Relaxed point defects in Mn5Si3 (P63/mcm)

Each is one defect in a periodic cell, named by the atoms that it adds and removes. Nearby atoms may have rearranged, and its site needn't be the most stable one. Unless it was free, the lattice is the bulk crystal's, which may come from another functional.

One Mn vacancy (Mn59Si36, net moment 165.1 μB), relaxed in r2SCAN:
95
Lattice="0 0 9.6438 10.4416 6.0285 0 -10.4416 6.0285 0" pbc="T T T"
Mn -3.444 2.031 0
Mn 3.444 2.031 0
Mn 6.961 4.019 0.006
Mn 0 7.996 0
Mn -0.857 1.472 1.23
Si 1.366 2.429 1.177
Si -2.06 3.631 1.177
Si 4.866 3.615 1.199
Mn -4.315 4.576 1.2
Mn 2.634 4.55 1.23
Mn -8.767 6.032 1.2
Si -6.273 6.035 1.186
Mn -1.777 6.034 1.23
Si 0.694 5.997 1.177
Mn 5.175 6.028 1.215
Si 7.659 6.035 1.199
Mn -4.327 7.496 1.215
Mn 2.64 7.477 1.2
Si -2.084 8.435 1.199
Si 4.882 8.444 1.186
Si 1.391 9.636 1.186
Mn -0.848 10.59 1.215
Mn 0 4.019 2.317
Mn -3.485 2.018 2.412
Mn -6.961 4.019 2.405
Mn 6.961 4.019 2.414
Mn -6.966 8.03 2.412
Mn 0.009 8.037 2.412
Mn 0.849 1.469 3.625
Si -1.385 2.416 3.61
Si -4.872 3.619 3.618
Si 2.08 3.621 3.61
Mn -2.633 4.559 3.625
Mn 4.324 4.568 3.617
Si -7.66 6.028 3.618
Mn -5.174 6.029 3.611
Si -0.696 6.02 3.61
Mn 1.784 6.029 3.625
Si 6.267 6.032 3.625
Mn 8.755 6.029 3.617
Mn -2.637 7.489 3.617
Mn 4.328 7.495 3.611
Si -4.877 8.44 3.625
Si 2.09 8.438 3.618
Si -1.391 9.642 3.625
Mn 0.846 10.59 3.611
Mn -3.472 2.014 4.822
Mn 3.472 2.014 4.822
Mn -6.961 4.019 4.818
Mn 0 4.019 4.822
Mn 6.961 4.019 4.826
Mn 0 8.028 4.822
Mn -0.849 1.469 6.018
Si 1.385 2.416 6.034
Si -2.08 3.621 6.034
Si 4.872 3.619 6.026
Mn -4.324 4.568 6.027
Mn 2.633 4.559 6.018
Mn -8.755 6.029 6.027
Si -6.267 6.032 6.019
Mn -1.784 6.029 6.018
Si 0.696 6.02 6.034
Mn 5.174 6.029 6.033
Si 7.66 6.028 6.026
Mn -4.328 7.495 6.033
Mn 2.637 7.489 6.027
Si -2.09 8.438 6.026
Si 4.877 8.44 6.019
Si 1.391 9.642 6.019
Mn -0.846 10.59 6.033
Mn 3.485 2.018 7.231
Mn -6.961 4.019 7.23
Mn 6.961 4.019 7.239
Mn -0.009 8.037 7.231
Mn 6.966 8.03 7.231
Mn 0 4.019 7.327
Mn 0.857 1.472 8.414
Si -4.866 3.615 8.445
Mn -2.634 4.55 8.414
Mn 4.315 4.576 8.444
Si -7.659 6.035 8.445
Mn -5.175 6.028 8.429
Mn 1.777 6.034 8.414
Mn 8.767 6.032 8.444
Mn -2.64 7.477 8.444
Mn 4.327 7.496 8.429
Si 2.084 8.435 8.445
Mn 0.848 10.59 8.429
Si -1.366 2.429 8.467
Si 2.06 3.631 8.467
Si -0.694 5.997 8.467
Si 6.273 6.035 8.458
Si -4.882 8.444 8.458
Si -1.391 9.636 8.458
Mn -6.961 4.019 9.638

One Si vacancy (Mn60Si35, net moment 169.5 μB), relaxed in r2SCAN:
95
Lattice="0 0 9.6438 10.4416 6.0285 0 -10.4416 6.0285 0" pbc="T T T"
Mn 0.006 4.011 0.002
Mn 0.006 8.046 0.002
Mn -0.84 1.461 1.205
Si 1.407 2.385 1.205
Si -2.098 3.616 1.205
Si 4.872 3.589 1.205
Mn -4.345 4.615 1.205
Mn 2.632 4.553 1.205
Mn -8.651 6.028 1.205
Mn -1.785 6.028 1.205
Si 0.699 6.028 1.205
Mn 5.152 6.028 1.205
Si 7.652 6.028 1.205
Mn -4.345 7.442 1.205
Mn 2.632 7.504 1.205
Si -2.098 8.441 1.205
Si 4.872 8.468 1.205
Si 1.407 9.672 1.205
Mn -0.84 10.596 1.205
Mn -3.486 2.012 2.413
Mn 0.006 4.011 2.409
Mn 6.956 4.017 2.413
Mn -6.957 4.053 2.42
Mn -6.957 8.004 2.42
Mn 0.006 8.046 2.409
Mn 0.841 1.463 3.621
Si -1.394 2.411 3.615
Si -4.875 3.632 3.607
Si 2.097 3.612 3.612
Mn -2.634 4.569 3.613
Mn 4.334 4.557 3.616
Si -7.65 6.028 3.622
Si -0.69 6.028 3.614
Mn 1.798 6.028 3.614
Si 6.265 6.028 3.616
Mn 8.75 6.028 3.62
Mn -2.634 7.488 3.613
Mn 4.334 7.5 3.616
Si -4.875 8.425 3.607
Si 2.097 8.445 3.612
Si -1.394 9.646 3.615
Mn 0.841 10.594 3.621
Mn -5.176 6.028 3.684
Mn -3.481 2.009 4.821
Mn 3.481 2.017 4.827
Mn 0.003 4.019 4.821
Mn 6.961 4.019 4.821
Mn 0.003 8.038 4.821
Mn 3.481 10.04 4.827
Mn -0.846 1.465 6.027
Si 1.393 2.41 6.027
Si -2.088 3.616 6.027
Si 4.876 3.619 6.027
Mn -4.327 4.555 6.027
Mn 2.636 4.564 6.027
Mn -8.748 6.028 6.027
Si -6.268 6.028 6.027
Mn -1.789 6.028 6.027
Si 0.698 6.028 6.027
Mn 5.172 6.028 6.027
Si 7.656 6.028 6.027
Mn -4.327 7.502 6.027
Mn 2.636 7.493 6.027
Si -2.088 8.44 6.027
Si 4.876 8.438 6.027
Si 1.393 9.647 6.027
Mn -0.846 10.592 6.027
Mn -3.481 2.009 7.234
Mn 3.481 2.017 7.228
Mn 0.003 4.019 7.233
Mn 6.961 4.019 7.234
Mn 0.003 8.038 7.233
Mn 3.481 10.04 7.228
Mn 0.841 1.463 8.434
Si -1.394 2.411 8.44
Si -4.875 3.632 8.448
Si 2.097 3.612 8.443
Mn -2.634 4.569 8.442
Mn 4.334 4.557 8.439
Si -7.65 6.028 8.433
Mn -5.176 6.028 8.371
Si -0.69 6.028 8.441
Mn 1.798 6.028 8.441
Si 6.265 6.028 8.439
Mn 8.75 6.028 8.435
Mn -2.634 7.488 8.442
Mn 4.334 7.5 8.439
Si -4.875 8.425 8.448
Si 2.097 8.445 8.443
Si -1.394 9.646 8.44
Mn 0.841 10.594 8.434
Mn -3.486 2.012 9.641
Mn 6.956 4.017 9.641
Mn -6.957 4.053 9.635
Mn -6.957 8.004 9.635
